Relaxed structures from a DFT study of these cases:
- an O vacancy with 2 N in place of 2 O beside it near the interface of amorphous HfO2 on amorphous In2O3
- an O vacancy near the interface of amorphous HfO2 on amorphous In2O3

They can include metastable forms and reference structures, such as a clean host or a free molecule. Learned potentials proposed many of the starting structures, and made any amorphous part.

A periodic cell (Hf40In52N2O155, charge +2), relaxed in r2SCAN:
249
Lattice="11 0 0 0 11 0 0 0 26.2338" pbc="T T T"
O 10.893 9.497 0.022
Hf 5.368 5.522 0.197
O 5.828 9.503 0.244
O 9.51 7.211 0.331
Hf 7.713 8.199 0.259
O 10.929 4.587 0.447
O 1.073 0.855 0.519
In 9.802 0.215 0.636
O 3.76 6.557 0.602
O 7.712 0.868 0.734
In 1.692 5.766 0.811
O 2.691 3.729 0.979
O 2.802 9.73 1.106
In 0.748 2.879 1.304
In 5.711 0.382 1.374
In 4.324 8.367 1.505
O 3.773 1.328 1.582
O 8.638 9.403 1.723
O 9.889 1.993 1.846
O 6.49 7.464 1.842
In 7.926 2.882 1.992
O 5.527 4.708 1.998
In 10.64 8.414 1.961
O 1.443 7.42 2.203
In 2.114 0.193 2.432
O 6.086 2.085 2.615
In 4.181 3.141 2.667
O 8.241 4.763 2.926
O 1.015 4.92 2.901
O 0.155 10.289 3.083
O 1.35 2.025 3.22
O 5.553 10.203 3.215
In 7.345 9.067 3.339
In 6.508 5.923 3.392
O 4.157 7.58 3.482
In 10.093 5.386 3.588
O 9.905 7.505 3.779
In 10.289 1.47 3.867
In 2.303 6.558 3.894
O 8.246 2.019 4.077
O 3.502 4.54 4.174
In 6.326 0.966 4.513
O 2.628 10.601 4.469
O 4.332 2.001 4.639
In 1.57 3.666 4.591
O 10.42 3.493 4.724
O 7.045 7.505 4.653
In 4.16 9.116 4.912
O 7.801 10.389 4.908
In 0.742 9.683 5.055
O 6.383 4.897 5.313
In 8.279 3.562 5.528
O 2.159 8.143 5.454
O 1.315 5.628 5.625
O 10.639 0.535 5.679
O 9.174 5.508 5.68
In 8.913 7.549 5.704
In 4.732 3.679 5.841
In 3.137 0.93 6.086
O 6.658 2.336 6.216
O 5.003 10.701 6.221
O 1.79 2.588 6.343
O 10.291 8.966 6.494
In 8.905 10.643 6.614
O 4.578 7.892 6.66
In 6.045 6.326 6.864
In 10.778 4.929 6.954
In 2.61 6.784 7.123
O 4.209 5.206 7.254
O 7.473 7.855 7.299
O 9.606 3.154 7.428
In 0.301 1.668 7.496
O 1.813 10.958 7.516
O 4.142 2.346 7.595
In 5.934 1.237 7.812
In 5.653 9.24 7.943
O 7.348 10.627 8.054
O 1.589 5.065 8.198
O 10.166 6.553 8.171
O 10.044 0.192 8.361
O 7.303 5.198 8.457
In 0.3 9.335 8.478
In 3.118 3.793 8.716
O 1.715 7.767 8.835
In 8.375 7.122 9.046
O 4.689 10.875 9.079
O 1.506 2.336 9.323
In 8.49 3.476 9.313
O 5.552 7.572 9.3
In 2.682 0.508 9.453
O 6.8 2.144 9.474
In 0.57 6.045 9.727
O 9.48 8.871 9.686
O 10.212 4.441 10.028
In 8.612 10.901 9.954
In 6.121 5.481 10.145
O 1.25 10.219 10.192
O 4.226 4.748 10.265
O 9.315 1.868 10.679
In 5.609 1.042 10.856
O 6.731 10.222 10.9
In 0.254 2.93 11.039
O 3.612 1.399 11.164
N 7.558 7.038 11.19
In 5.751 8.376 11.25
In 1.845 8.646 11.318
O 7.434 4.281 11.358
O 1.588 4.847 11.449
O 0.255 7.231 11.445
In 9.366 8.183 11.76
N 3.657 7.74 11.97
In 3.5 5.429 12.14
O 9.098 10.241 12.06
In 8.264 2.668 12.413
O 6.663 1.355 12.598
O 0.956 1.773 12.705
O 10.12 3.841 12.891
In 3.04 2.227 13.009
In 0.241 5.587 12.984
In 7.84 5.697 12.975
O 0.978 9.546 13.03
O 4.481 3.71 13.071
In 7.276 10.455 13.217
O 3.454 8.334 13.312
O 6.003 8.841 13.296
O 9.529 6.919 13.508
In 10.479 10.89 13.469
O 9.299 1.595 13.966
O 7.338 3.709 14.225
O 1.62 4.017 14.176
O 4.045 5.931 14.224
O 3.691 0.854 14.416
In 2.334 10.206 14.491
Hf 0.182 2.662 14.566
O 6.525 6.205 14.555
O 9.119 9.42 14.653
Hf 5.391 4.274 14.833
O 0.799 6.421 14.817
Hf 4.865 7.893 14.761
O 0.633 0.572 15.112
O 7.011 0.314 15.158
Hf 10.45 7.944 15.335
Hf 8.013 2.179 15.601
Hf 2.466 5.49 15.573
O 9.725 3.589 15.678
O 1.242 8.828 15.664
O 4.01 9.631 15.743
O 3.615 3.792 15.912
O 6.522 8.473 15.858
Hf 4.957 0.532 16.099
O 5.946 2.541 16.148
O 9.233 6.438 16.294
O 3.449 7.155 16.345
Hf 8.137 10.015 16.529
O 9.22 0.784 16.554
O 0.95 2.485 16.566
Hf 7.238 6.792 16.599
O 5.788 5.283 16.725
O 10.052 9.205 16.979
Hf 0.195 0.76 17.333
Hf 9.422 4.627 17.344
O 1.833 5.025 17.41
Hf 2.293 8.474 17.36
O 6.243 10.636 17.442
O 3.683 1.046 17.516
O 8.066 3.123 17.499
Hf 2.626 3.064 17.644
O 7.881 8.279 17.884
O 1.522 10.335 17.892
Hf 6.293 3.91 18.044
O 0.713 7.416 18.083
O 7.711 5.521 18.314
O 4.468 3.301 18.545
O 10.678 4.39 18.787
O 8.493 10.363 18.773
O 1.573 1.627 18.898
Hf 9.998 8.548 18.931
O 10.161 1.494 19.008
O 3.237 8.974 19.145
Hf 6.589 9.623 19.126
Hf 2.963 0.079 19.363
Hf 1.271 5.777 19.39
O 5.854 7.776 19.409
O 2.183 3.834 19.629
O 3.194 6.226 19.621
O 4.987 10.667 19.904
O 9.078 7.128 19.955
Hf 0.295 2.861 20.123
O 6.129 4.441 20.095
Hf 7.146 6.364 20.296
O 10.492 9.883 20.316
Hf 8.978 0.558 20.399
Hf 4.123 3.591 20.52
O 7.224 1.75 20.568
O 0.504 7.434 20.604
Hf 4.052 7.636 20.568
O 3.683 1.631 20.785
O 7.218 10.175 21.039
O 0.339 4.882 21.165
O 1.967 10.663 21.179
O 9.622 2.431 21.309
O 8.461 5.072 21.317
Hf 5.66 0.711 21.543
O 5.491 6.636 21.608
Hf 7.477 3.424 21.831
Hf 0.872 9.053 21.79
O 3.235 4.664 21.949
Hf 9.914 6.484 21.87
O 1.121 2.411 21.975
O 7.823 7.531 22.02
O 5.401 2.791 22.145
O 2.78 7.976 22.098
O 9.315 0.09 22.366
O 10.02 8.48 22.671
O 4.274 10.849 22.707
Hf 2.515 1.012 22.796
Hf 8.059 9.52 22.886
Hf 1.343 4.397 23.009
O 6.5 4.731 23.209
O 0.599 6.391 23.231
Hf 10.257 1.714 23.269
O 6.788 0.268 23.478
O 8.252 2.712 23.489
Hf 6.594 6.737 23.485
Hf 4.461 4.355 23.58
O 6.187 8.768 23.664
O 0.839 0.495 23.761
O 3.005 2.777 23.789
O 9.117 6.256 23.937
O 1.164 8.946 23.874
O 10.789 3.588 24.005
Hf 2.636 7.251 24.096
O 4.668 6.347 24.176
O 2.552 5.187 24.426
Hf 5.042 10.256 24.539
Hf 10.46 7.839 24.741
O 3.155 0.408 24.837
O 8.583 9.008 24.821
O 3.529 8.885 24.931
O 9.378 1.054 25.002
Hf 7.447 1.72 25.083
In 9.405 4.664 25.288
O 5.49 1.109 25.546
O 4.954 3.832 25.488
O 6.885 6.555 25.576
O 1.246 7.262 25.642
Hf 1.792 10.092 25.55
In 3.523 2.23 25.86
O 7.87 3.513 26.128

A periodic cell (Hf40In52N2O155, charge +3, net moment 1 μB), relaxed in r2SCAN:
249
Lattice="11 0 0 0 11 0 0 0 26.2338" pbc="T T T"
O 10.896 9.508 0.014
Hf 5.362 5.532 0.2
O 5.829 9.517 0.242
O 9.509 7.229 0.348
Hf 7.711 8.206 0.259
O 10.909 4.601 0.443
O 1.071 0.87 0.516
In 9.799 0.226 0.641
O 3.752 6.569 0.599
O 7.703 0.892 0.739
In 1.679 5.776 0.82
O 2.68 3.744 0.978
O 2.803 9.743 1.106
In 0.738 2.894 1.294
In 5.702 0.4 1.369
In 4.324 8.379 1.493
O 3.765 1.343 1.572
O 8.642 9.444 1.699
O 9.882 2.02 1.836
O 6.489 7.485 1.839
In 7.908 2.898 1.986
O 5.514 4.743 2.014
In 10.636 8.433 1.951
O 1.442 7.446 2.207
In 2.111 0.212 2.423
O 6.066 2.111 2.611
In 4.164 3.164 2.646
O 0.978 4.947 2.888
O 8.152 4.722 3.114
O 0.146 10.315 3.064
O 1.346 2.048 3.227
O 5.554 10.223 3.213
In 7.373 9.113 3.321
In 6.386 6.011 3.441
O 4.183 7.563 3.482
In 10.062 5.448 3.57
O 9.852 7.554 3.77
In 10.284 1.5 3.854
In 2.3 6.577 3.886
O 8.236 1.99 4.05
O 3.475 4.567 4.154
In 6.308 0.983 4.504
O 2.634 10.609 4.454
O 4.315 2.033 4.623
In 1.539 3.701 4.58
O 10.393 3.531 4.713
O 7.006 7.599 4.652
In 4.177 9.124 4.899
O 7.778 10.408 4.931
In 0.727 9.688 5.022
In 8.194 3.668 5.344
O 6.311 5.018 5.38
O 2.145 8.17 5.437
O 1.29 5.668 5.601
O 10.664 0.554 5.656
O 9.14 5.557 5.666
In 8.829 7.585 5.733
In 4.706 3.731 5.806
In 3.133 0.957 6.051
O 6.655 2.411 6.181
O 5.016 10.736 6.212
O 1.809 2.684 6.387
O 10.259 8.986 6.472
In 8.902 10.708 6.594
O 4.532 7.928 6.675
In 10.73 4.97 6.903
In 5.943 6.342 7.05
In 2.565 6.84 7.118
O 4.112 5.22 7.26
O 9.655 3.15 7.398
O 7.433 7.835 7.368
O 1.836 0.008 7.489
In 0.305 1.673 7.461
O 4.143 2.384 7.543
In 5.928 1.319 7.782
In 5.657 9.321 7.916
O 7.351 10.76 8.07
O 1.483 5.142 8.172
O 10.038 6.498 8.219
O 10.042 0.209 8.331
In 0.233 9.337 8.437
In 2.925 3.76 8.534
O 7.218 5.114 8.554
O 1.655 7.801 8.854
O 4.693 10.968 9.056
In 8.636 3.44 9.225
In 8.25 7.029 9.155
O 1.454 2.335 9.321
O 5.49 7.727 9.269
In 2.662 0.533 9.436
O 6.584 2.398 9.515
In 0.491 6.069 9.732
O 9.489 8.855 9.678
In 8.671 10.838 9.96
In 5.968 4.392 10.054
O 10.208 4.437 10.114
O 1.171 10.29 10.131
O 4.004 4.621 10.197
O 9.254 1.861 10.622
In 5.574 0.92 10.851
O 6.78 10.183 10.87
In 0.268 2.921 11.082
O 3.586 1.304 11.206
In 5.931 8.247 11.179
In 1.773 8.71 11.211
N 7.717 7.084 11.264
O 7.452 4.266 11.462
O 1.554 4.853 11.473
O 0.277 7.24 11.471
In 9.43 8.211 11.799
N 3.453 7.654 12.025
In 3.485 5.317 12.134
O 9.116 10.263 12.085
In 8.281 2.625 12.438
O 6.66 1.316 12.553
O 0.958 1.747 12.717
O 10.139 3.801 12.917
In 3.043 2.2 13.022
O 4.536 3.66 13.018
In 0.237 5.571 13.008
In 7.845 5.734 12.96
O 1.067 9.607 12.999
O 3.436 8.22 13.225
O 5.87 8.834 13.195
In 7.252 10.412 13.195
In 10.488 10.846 13.52
O 9.573 6.888 13.559
O 9.317 1.565 13.981
O 1.665 3.972 14.167
O 4.056 5.892 14.186
O 7.347 3.645 14.253
O 3.705 0.865 14.443
O 6.528 6.167 14.549
In 2.328 10.247 14.545
Hf 0.195 2.643 14.577
O 9.159 9.37 14.653
Hf 5.423 4.224 14.832
O 0.83 6.367 14.848
Hf 4.902 7.838 14.78
O 7.034 0.268 15.132
O 0.644 0.558 15.138
Hf 10.469 7.881 15.368
Hf 8.031 2.139 15.619
Hf 2.5 5.443 15.575
O 1.263 8.797 15.648
O 9.733 3.549 15.695
O 4.059 9.601 15.663
O 6.563 8.429 15.78
O 3.648 3.748 15.9
Hf 4.984 0.516 16.102
O 5.962 2.489 16.159
O 9.241 6.383 16.311
O 3.482 7.141 16.312
Hf 8.157 9.972 16.525
O 9.24 0.736 16.562
O 0.967 2.471 16.576
Hf 7.263 6.75 16.608
O 5.812 5.237 16.715
O 10.052 9.136 16.992
Hf 0.21 0.75 17.357
Hf 9.427 4.581 17.365
O 1.885 5 17.415
Hf 2.296 8.436 17.363
O 6.264 10.592 17.425
O 3.692 1.003 17.512
O 8.073 3.077 17.522
Hf 2.648 3.03 17.653
O 7.844 8.251 17.858
O 1.527 10.299 17.882
Hf 6.308 3.878 18.062
O 0.731 7.377 18.068
O 7.719 5.491 18.323
O 4.485 3.262 18.552
O 10.707 4.37 18.784
O 8.517 10.316 18.78
O 1.586 1.599 18.902
O 10.167 1.484 19.012
Hf 10.031 8.529 18.961
O 3.249 8.95 19.131
Hf 6.601 9.598 19.129
Hf 2.978 0.05 19.37
Hf 1.291 5.752 19.395
O 5.859 7.76 19.421
O 2.2 3.808 19.631
O 3.208 6.211 19.619
O 5 10.648 19.897
O 9.066 7.132 19.956
Hf 0.307 2.843 20.133
O 6.132 4.427 20.102
Hf 7.144 6.35 20.313
O 10.516 9.883 20.325
Hf 8.983 0.543 20.403
Hf 4.136 3.57 20.53
O 7.233 1.742 20.565
O 0.498 7.431 20.581
Hf 4.059 7.621 20.577
O 3.696 1.609 20.786
O 7.228 10.166 21.037
O 0.353 4.87 21.16
O 1.985 10.641 21.181
O 9.631 2.417 21.314
O 8.473 5.058 21.315
Hf 5.67 0.698 21.544
O 5.49 6.624 21.618
Hf 7.487 3.412 21.836
Hf 0.883 9.039 21.798
O 3.247 4.653 21.948
Hf 9.917 6.475 21.874
O 1.134 2.396 21.974
O 7.825 7.516 22.027
O 2.779 7.959 22.099
O 5.411 2.776 22.15
O 9.318 0.081 22.368
O 10.024 8.47 22.669
O 4.282 10.835 22.703
Hf 2.527 1.001 22.796
Hf 8.062 9.511 22.889
Hf 1.355 4.389 23.008
O 6.506 4.726 23.207
O 0.603 6.383 23.222
Hf 10.265 1.7 23.275
O 6.795 0.267 23.475
O 8.268 2.726 23.504
Hf 6.599 6.732 23.498
Hf 4.468 4.352 23.584
O 6.19 8.764 23.665
O 0.847 0.481 23.76
O 3.009 2.774 23.786
O 9.122 6.251 23.94
O 1.166 8.936 23.877
O 10.807 3.572 24.006
Hf 2.638 7.246 24.105
O 4.675 6.342 24.187
O 2.559 5.183 24.423
Hf 5.044 10.254 24.54
Hf 10.458 7.838 24.746
O 3.16 0.407 24.832
O 8.586 9.003 24.818
O 3.53 8.884 24.936
O 9.374 1.049 25.003
Hf 7.443 1.722 25.084
In 9.404 4.638 25.261
O 5.487 1.115 25.537
O 4.952 3.836 25.499
Hf 1.792 10.096 25.546
O 6.889 6.556 25.582
O 1.241 7.256 25.643
In 3.514 2.236 25.853
O 7.861 3.526 26.136

A periodic cell (Hf40In52N2O155, charge +1, net moment 1 μB), relaxed in r2SCAN:
249
Lattice="11 0 0 0 11 0 0 0 26.2338" pbc="T T T"
O 10.884 9.498 0.005
Hf 7.695 8.155 0.239
O 5.821 9.497 0.241
Hf 5.441 5.563 0.276
O 9.505 7.202 0.33
O 10.917 4.584 0.414
O 1.045 0.861 0.522
O 3.765 6.534 0.546
In 9.807 0.225 0.648
O 7.709 0.859 0.73
In 1.701 5.742 0.766
O 2.669 3.717 0.977
O 2.784 9.737 1.093
In 0.721 2.896 1.323
In 5.699 0.38 1.37
In 4.285 8.349 1.464
O 3.756 1.322 1.57
O 6.395 7.277 1.654
O 8.623 9.383 1.679
O 9.861 2.015 1.853
In 10.665 8.397 1.929
In 7.891 2.91 2.011
O 5.504 4.685 2.051
O 1.487 7.409 2.155
In 2.094 0.202 2.424
O 6.061 2.076 2.605
In 4.147 3.135 2.665
O 0.965 4.912 2.862
O 0.137 10.286 3.038
O 8.142 4.751 3.087
O 1.332 2.032 3.234
O 5.564 10.205 3.203
In 7.43 9.214 3.341
In 6.351 6.016 3.451
O 4.211 7.54 3.453
In 10.06 5.431 3.571
O 9.948 7.546 3.774
In 10.256 1.508 3.88
In 2.303 6.55 3.862
O 8.209 2.03 4.064
O 3.455 4.574 4.152
O 2.633 10.606 4.449
In 6.287 1.006 4.536
O 7.079 7.625 4.53
O 4.304 2.055 4.624
In 1.524 3.694 4.589
O 10.381 3.523 4.706
In 4.177 9.114 4.881
O 7.802 10.473 4.944
In 0.721 9.669 5.011
In 8.178 3.683 5.391
O 6.297 5.069 5.407
O 2.155 8.148 5.377
O 9.144 5.556 5.644
O 1.257 5.662 5.585
O 10.663 0.54 5.656
In 8.855 7.582 5.708
In 4.697 3.759 5.821
In 3.133 0.952 6.064
O 6.624 2.447 6.198
O 5.031 10.758 6.181
O 1.799 2.657 6.37
O 10.284 8.976 6.478
In 8.923 10.678 6.634
O 4.528 7.954 6.662
In 10.706 4.98 6.921
In 5.913 6.362 7.148
In 2.537 6.827 7.084
O 4.072 5.236 7.262
O 7.461 7.872 7.273
O 9.632 3.15 7.389
O 1.839 -0.001 7.506
In 0.306 1.673 7.473
O 4.131 2.399 7.541
In 5.923 1.354 7.816
In 5.677 9.341 7.89
O 7.356 10.792 8.08
O 1.448 5.105 8.169
O 9.978 6.484 8.241
O 10.064 0.21 8.361
In 0.264 9.339 8.473
In 2.925 3.765 8.575
O 7.21 5.112 8.576
O 1.652 7.765 8.798
O 4.694 10.965 9.05
In 8.168 7.102 9.149
In 8.638 3.468 9.232
O 5.703 7.68 9.185
O 1.45 2.318 9.334
In 2.663 0.516 9.463
O 6.57 2.408 9.557
In 0.471 6.08 9.72
O 9.476 8.879 9.66
In 8.647 10.859 9.975
In 5.969 4.402 10.105
O 10.211 4.44 10.142
O 4.001 4.66 10.194
O 1.245 10.208 10.177
O 9.243 1.882 10.635
In 5.568 0.919 10.88
O 6.74 10.168 10.892
In 0.275 2.921 11.095
O 3.582 1.315 11.23
In 5.801 8.242 11.214
N 7.685 7.167 11.272
In 1.885 8.653 11.304
O 7.45 4.313 11.519
O 1.561 4.839 11.498
O 0.302 7.245 11.464
In 9.451 8.236 11.765
N 3.682 7.71 11.945
In 3.487 5.435 12.114
O 9.126 10.287 12.077
In 8.282 2.661 12.461
O 6.681 1.323 12.567
O 0.953 1.727 12.732
O 10.159 3.789 12.942
In 7.803 5.849 12.944
In 3.042 2.246 13.039
O 4.529 3.709 13.017
In 0.228 5.576 12.997
O 1.01 9.565 13.01
In 7.274 10.414 13.199
O 3.461 8.297 13.292
O 5.998 8.803 13.291
In 10.494 10.873 13.511
O 9.585 6.92 13.551
O 9.305 1.57 14.001
O 1.673 3.949 14.189
O 4.064 5.9 14.221
O 7.323 3.625 14.294
O 3.71 0.857 14.437
In 2.354 10.204 14.475
Hf 0.194 2.641 14.585
O 6.54 6.175 14.581
Hf 4.872 7.872 14.75
O 9.133 9.389 14.666
Hf 5.415 4.242 14.83
O 0.812 6.353 14.857
O 0.651 0.553 15.145
O 7.016 0.282 15.156
Hf 10.464 7.894 15.35
Hf 8.013 2.143 15.632
Hf 2.497 5.451 15.572
O 1.254 8.805 15.634
O 9.735 3.558 15.706
O 4.002 9.605 15.745
O 3.646 3.75 15.914
O 6.521 8.447 15.866
Hf 4.971 0.515 16.109
O 5.948 2.492 16.208
O 9.228 6.41 16.314
O 3.465 7.125 16.345
Hf 8.154 9.981 16.526
O 9.235 0.744 16.573
O 0.963 2.47 16.59
Hf 7.234 6.768 16.615
O 5.796 5.245 16.731
O 10.068 9.178 16.985
Hf 0.204 0.742 17.343
Hf 2.311 8.464 17.325
Hf 9.423 4.601 17.355
O 1.875 4.995 17.418
O 6.256 10.613 17.449
O 3.693 1.014 17.533
O 8.077 3.092 17.532
Hf 2.643 3.037 17.656
O 7.899 8.262 17.885
O 1.521 10.313 17.898
Hf 6.296 3.874 18.052
O 0.735 7.391 18.053
O 7.709 5.497 18.326
O 4.476 3.272 18.568
O 10.699 4.378 18.781
O 8.51 10.342 18.784
O 1.585 1.608 18.915
Hf 10.027 8.531 18.934
O 10.169 1.488 19.017
O 3.248 8.961 19.118
Hf 6.606 9.606 19.128
Hf 2.974 0.06 19.364
Hf 1.289 5.763 19.372
O 5.865 7.759 19.377
O 2.196 3.818 19.641
O 3.207 6.21 19.618
O 4.994 10.635 19.921
O 9.089 7.114 19.95
Hf 0.306 2.852 20.126
O 6.139 4.419 20.107
Hf 7.158 6.348 20.282
O 10.509 9.879 20.317
Hf 8.99 0.547 20.403
Hf 4.137 3.58 20.541
Hf 4.057 7.639 20.54
O 7.235 1.743 20.576
O 0.511 7.434 20.567
O 3.7 1.616 20.792
O 7.23 10.171 21.042
O 0.345 4.874 21.156
O 1.977 10.656 21.186
O 9.633 2.422 21.32
O 8.47 5.061 21.314
Hf 5.672 0.7 21.55
O 5.494 6.635 21.563
Hf 7.479 3.421 21.838
Hf 0.886 9.04 21.78
Hf 9.933 6.471 21.857
O 1.139 2.405 21.973
O 3.25 4.662 21.962
O 7.825 7.526 22.012
O 2.794 7.99 22.075
O 5.411 2.774 22.161
O 9.326 0.083 22.373
O 10.029 8.469 22.656
O 4.28 10.851 22.715
Hf 2.527 1.012 22.799
Hf 8.068 9.512 22.882
Hf 1.364 4.397 23.001
O 6.489 4.741 23.187
O 0.666 6.409 23.176
Hf 10.266 1.713 23.275
Hf 6.542 6.757 23.439
O 6.8 0.276 23.484
O 8.264 2.741 23.513
Hf 4.467 4.363 23.615
O 6.175 8.788 23.639
O 0.85 0.504 23.774
O 3.018 2.779 23.793
O 9.206 6.238 23.917
O 1.163 8.955 23.862
O 10.807 3.585 23.99
O 4.63 6.383 24.096
Hf 2.63 7.249 24.076
O 2.545 5.181 24.445
Hf 5.037 10.26 24.547
Hf 10.46 7.836 24.729
O 3.159 0.42 24.844
O 8.573 8.978 24.805
O 3.518 8.893 24.924
O 9.383 1.057 25.005
Hf 7.449 1.718 25.092
In 9.395 4.64 25.258
O 5.489 1.123 25.544
O 4.965 3.881 25.525
O 6.919 6.525 25.475
Hf 1.781 10.107 25.535
O 1.233 7.256 25.624
In 3.534 2.251 25.862
O 7.857 3.523 26.148

A periodic cell (Hf40In52N2O155, charge +4, net moment 2 μB), relaxed in r2SCAN:
249
Lattice="11 0 0 0 11 0 0 0 26.2338" pbc="T T T"
O 10.866 9.474 0.018
Hf 7.694 8.152 0.231
Hf 5.454 5.505 0.288
O 5.812 9.488 0.256
O 9.496 7.195 0.364
O 1.057 0.793 0.518
O 10.906 4.552 0.472
In 9.757 0.183 0.625
In 1.765 5.644 0.62
O 3.793 6.489 0.622
O 7.691 0.866 0.722
O 2.662 3.659 0.985
In 0.71 2.789 1.198
O 2.686 9.581 1.183
In 5.718 0.362 1.375
In 4.347 8.337 1.459
O 3.764 1.266 1.574
O 6.438 7.324 1.736
O 8.597 9.407 1.686
O 9.858 1.968 1.825
In 10.596 8.422 1.929
In 7.899 2.894 2.005
O 5.53 4.657 2.076
O 1.461 7.375 2.163
In 2.098 0.183 2.427
O 6.074 2.054 2.621
In 4.156 3.097 2.66
O 1.035 5.211 2.854
O 8.154 4.738 3.095
O 0.148 10.275 3.051
O 1.35 2.084 3.175
O 5.553 10.186 3.22
In 7.396 9.146 3.339
In 10.048 5.472 3.543
In 6.388 5.993 3.461
O 4.216 7.567 3.475
In 10.288 1.519 3.844
O 9.917 7.572 3.772
In 2.402 6.562 3.936
O 8.245 2.03 4.079
O 3.475 4.558 4.146
In 6.308 0.995 4.528
O 2.626 10.618 4.455
O 4.314 2.046 4.626
O 10.434 3.575 4.583
In 1.546 3.722 4.558
O 7.07 7.597 4.602
In 4.192 9.147 4.891
O 7.787 10.443 4.927
In 0.723 9.681 5.02
In 8.206 3.684 5.386
O 6.321 5.042 5.411
O 2.163 8.167 5.417
O 10.665 0.563 5.635
O 1.32 5.659 5.615
O 9.182 5.555 5.651
In 8.852 7.578 5.748
In 4.715 3.742 5.821
In 3.126 0.968 6.053
O 6.641 2.431 6.194
O 5.023 10.759 6.196
O 1.789 2.681 6.349
O 10.264 8.996 6.47
In 8.908 10.719 6.596
O 4.546 7.946 6.665
In 10.758 4.996 6.925
In 5.936 6.348 7.115
In 2.578 6.858 7.136
O 9.642 3.171 7.336
O 4.11 5.23 7.267
O 7.449 7.836 7.353
O 1.833 0.011 7.482
In 0.31 1.678 7.454
O 4.126 2.395 7.541
In 5.917 1.331 7.792
In 5.669 9.332 7.915
O 7.35 10.772 8.061
O 1.5 5.158 8.188
O 10.048 6.526 8.214
O 10.041 0.226 8.325
In 0.231 9.346 8.444
In 2.938 3.776 8.566
O 7.225 5.113 8.565
O 1.662 7.817 8.85
O 4.689 10.966 9.046
In 8.638 3.436 9.202
In 8.254 7.041 9.161
O 5.534 7.711 9.246
O 1.454 2.344 9.308
In 2.659 0.54 9.432
O 6.582 2.401 9.518
In 0.497 6.085 9.743
O 9.486 8.868 9.677
In 8.668 10.846 9.964
In 5.982 4.391 10.085
O 10.228 4.426 10.056
O 1.168 10.302 10.131
O 4.019 4.651 10.203
O 9.253 1.869 10.607
In 5.574 0.912 10.853
O 6.774 10.175 10.857
In 0.267 2.933 11.078
O 3.591 1.327 11.189
In 5.932 8.237 11.179
In 1.772 8.73 11.224
N 7.722 7.083 11.27
O 7.476 4.272 11.466
O 1.554 4.872 11.468
O 0.276 7.257 11.476
In 9.426 8.22 11.807
N 3.462 7.673 12.017
In 3.482 5.333 12.142
O 9.112 10.274 12.086
In 8.284 2.624 12.435
O 6.665 1.312 12.547
O 0.966 1.77 12.714
O 10.137 3.817 12.902
In 3.049 2.211 13.014
O 4.537 3.675 13.017
In 0.244 5.581 13.019
In 7.853 5.733 12.975
O 1.067 9.632 13
O 3.439 8.235 13.22
O 5.874 8.835 13.196
In 7.251 10.411 13.204
In 10.478 10.851 13.533
O 9.576 6.899 13.565
O 9.319 1.579 13.981
O 1.659 3.997 14.168
O 4.052 5.906 14.19
O 7.342 3.656 14.251
O 3.706 0.882 14.442
In 2.326 10.268 14.546
Hf 0.197 2.657 14.576
O 6.528 6.177 14.557
O 9.146 9.381 14.653
Hf 5.42 4.238 14.837
Hf 4.899 7.852 14.784
O 0.825 6.381 14.863
O 7.029 0.282 15.137
O 0.641 0.576 15.138
Hf 10.461 7.889 15.371
Hf 8.029 2.153 15.619
Hf 2.498 5.455 15.583
O 1.253 8.816 15.64
O 9.732 3.564 15.691
O 4.056 9.616 15.659
O 6.557 8.441 15.794
O 3.644 3.76 15.906
Hf 4.982 0.529 16.103
O 5.959 2.503 16.166
O 9.235 6.393 16.317
O 3.475 7.157 16.314
Hf 8.153 9.987 16.528
O 9.236 0.75 16.563
O 0.964 2.486 16.578
Hf 7.256 6.76 16.615
O 5.807 5.246 16.722
O 10.051 9.158 16.99
Hf 0.204 0.764 17.356
Hf 9.428 4.588 17.366
O 1.884 5.011 17.426
Hf 2.28 8.451 17.353
O 6.258 10.603 17.43
O 3.692 1.017 17.519
O 8.073 3.088 17.522
Hf 2.645 3.043 17.66
O 7.86 8.261 17.868
O 1.524 10.317 17.879
Hf 6.301 3.881 18.063
O 0.72 7.387 18.066
O 7.714 5.495 18.327
O 4.477 3.278 18.568
O 10.703 4.375 18.792
O 8.508 10.331 18.784
O 1.581 1.613 18.906
O 10.162 1.489 19.021
Hf 10.012 8.534 18.95
O 3.24 8.96 19.118
Hf 6.596 9.607 19.129
Hf 2.973 0.064 19.364
Hf 1.283 5.758 19.396
O 5.859 7.763 19.4
O 3.204 6.205 19.632
O 2.193 3.817 19.652
O 4.99 10.646 19.909
O 9.07 7.126 19.963
Hf 0.301 2.848 20.14
O 6.135 4.424 20.111
Hf 7.148 6.349 20.297
O 10.507 9.88 20.323
Hf 8.979 0.545 20.409
Hf 4.125 3.591 20.545
Hf 4.053 7.639 20.548
O 7.229 1.743 20.585
O 0.5 7.427 20.583
O 3.698 1.622 20.79
O 7.221 10.165 21.045
O 0.339 4.864 21.179
O 1.976 10.655 21.182
O 9.63 2.414 21.328
O 8.464 5.059 21.323
Hf 5.66 0.706 21.544
O 5.482 6.626 21.581
Hf 7.476 3.419 21.846
Hf 0.875 9.045 21.784
Hf 9.926 6.465 21.868
O 1.133 2.4 21.99
O 3.237 4.657 21.999
O 7.818 7.51 22.038
O 2.787 7.992 22.081
O 5.402 2.78 22.17
O 9.315 0.074 22.377
O 10.024 8.458 22.669
O 4.274 10.846 22.719
Hf 2.513 0.995 22.804
Hf 8.061 9.502 22.886
Hf 1.355 4.381 23.024
O 6.486 4.728 23.218
O 0.663 6.394 23.202
Hf 10.265 1.697 23.275
Hf 6.518 6.747 23.449
O 6.793 0.271 23.492
O 8.272 2.752 23.525
Hf 4.469 4.333 23.623
O 6.175 8.776 23.663
O 0.839 0.475 23.767
O 3.018 2.754 23.813
O 9.212 6.222 23.948
O 1.158 8.934 23.871
O 10.823 3.555 24.039
O 4.605 6.354 24.105
Hf 2.628 7.237 24.06
O 2.508 5.163 24.52
Hf 5.029 10.251 24.538
Hf 10.456 7.815 24.734
O 8.581 8.975 24.817
O 3.143 0.367 24.868
O 9.37 1.055 25.007
O 3.52 8.857 24.956
Hf 7.436 1.714 25.075
In 9.392 4.608 25.266
O 5.478 1.105 25.545
O 4.955 3.85 25.544
O 6.888 6.531 25.507
Hf 1.778 10.039 25.551
O 1.247 7.271 25.653
In 3.549 2.2 25.857
O 7.835 3.531 26.163
